Computed properties of Na4H3Cl (Pm-3m)

The formula and the starting structure were drawn at random, so another structure may well be more stable.

PBE: plane-wave DFT (VASP), gave the structure
G0W0@PBE: many-body GW (VASP), at the PBE geometry
PET-MAD-S 1.6: machine-learned potential, relaxed for itself
r2SCAN: meta-GGA DFT (Quantum ESPRESSO), at the PBE geometry

Computing times, on virtual CPUs of a shared server
Method | k-points | One run
PBE (VASP) | 5×5×5 | not given
r2SCAN (Quantum ESPRESSO) | 5×5×5 | 2.1 min on 2 CPUs
PBE0@PBE (GPAW) | 3×3×3 | not given
G0W0@PBE (VASP) | 2×2×2 | not given
PET-MAD-S 1.6 | n/a | under 1 s on 1 CPU
One run is the wall time to compute the 8-atom cell from scratch, at fixed geometry with those k-points, plus any analysis of its bands, orbitals and charges, which differs between methods.

The G0W0@PBE gap is rough, as its k-mesh is coarse.

The crystal is cubic (Pm-3m). Its primitive cell in POSCAR format:
Na4H3Cl
1.0
5.2154 0 0
0 5.2154 0
0 0 5.2154
H Na Cl
3 4 1
Direct
0.5 0.5 0
0 0.5 0.5
0.5 0 0.5
0.5 0 0
0 0.5 0
0 0 0.5
0.5 0.5 0.5
0 0 0

Property | Method and value
Band gap (eV) | PBE gives 3.35, G0W0@PBE gives 5.61, r2SCAN gives 3.96
Formation energy (eV/atom) | PBE gives −0.535, PET-MAD-S 1.6 gives −0.661
Volume per atom (Å³) | PBE gives 17.73, PET-MAD-S 1.6 gives 17.37
Bulk modulus (GPa) | PBE gives 23, PET-MAD-S 1.6 gives 23
Harmonic-mean electron mass (m_e) | PBE gives 0.488, r2SCAN gives 0.496
Harmonic-mean hole mass (m_e) | PBE gives 1.40, r2SCAN gives 1.47
Long-wavelength refractive index | PBE gives 1.71
Shear modulus (GPa) | PBE gives 17, PET-MAD-S 1.6 gives 17
Debye temperature from elasticity (K) | PBE gives 415, PET-MAD-S 1.6 gives 417

In PBE the gap is indirect; the valence edge is mainly H s; the conduction edge is mainly Na s.

At 0 K, PBE finds no imaginary vibration at the zone centre.